Relaxed crystal structures

Zr6Rh7Ga16 (Fm-3m), relaxed in PBEsol:
{"group": "Fm-3m", "cell": {"a": 12.241}, "sites": [["Zr", "24e", 0.3024, 0, 0], ["Rh", "4a", 0, 0, 0], ["Rh", "24d", 0, 0.25, 0.25], ["Ga", "32f", 0.1225, 0.1225, 0.1225], ["Ga", "32f", 0.3438, 0.3438, 0.3438]]}

Zr2Co3Ge4 (Cmce), relaxed in r2SCAN:
{"group": "Cmce", "cell": {"a": 5.373, "b": 13.891, "c": 6.985}, "sites": [["Zr", "8f", 0, 0.1098, 0.4057], ["Co", "4a", 0, 0, 0], ["Co", "8e", 0.25, 0.2738, 0.25], ["Ge", "8e", 0.25, 0.4438, 0.25], ["Ge", "8f", 0, 0.1827, 0.0288]]}

Zr2Co3Ge4 (Cmce), no spin, relaxed in r2SCAN:
{"group": "Cmce", "cell": {"a": 5.356, "b": 13.89, "c": 6.974}, "sites": [["Zr", "8f", 0, 0.1092, 0.4047], ["Co", "4a", 0, 0, 0], ["Co", "8e", 0.25, 0.2733, 0.25], ["Ge", "8e", 0.25, 0.443, 0.25], ["Ge", "8f", 0, 0.1831, 0.0282]]}

Zr2RhAu3 (P4mm), relaxed in r2SCAN:
{"group": "P4mm", "cell": {"a": 3.535, "c": 8.709}, "sites": [["Zr", "1a", 0, 0, 0], ["Zr", "1b", 0.5, 0.5, 0.4815], ["Rh", "1a", 0, 0, 0.3306], ["Au", "1a", 0, 0, 0.658], ["Au", "1b", 0.5, 0.5, 0.1597], ["Au", "1b", 0.5, 0.5, 0.8283]]}

Zr2RhAu5 (P4mm), no spin, relaxed in r2SCAN:
{"group": "P4mm", "cell": {"a": 3.54, "c": 11.546}, "sites": [["Zr", "1a", 0, 0, 0], ["Au", "1b", 0.5, 0.5, 0.121], ["Rh", "1a", 0, 0, 0.2499], ["Zr", "1b", 0.5, 0.5, 0.3629], ["Au", "1a", 0, 0, 0.4948], ["Au", "1b", 0.5, 0.5, 0.6197], ["Au", "1a", 0, 0, 0.7463], ["Au", "1b", 0.5, 0.5, 0.871]]}
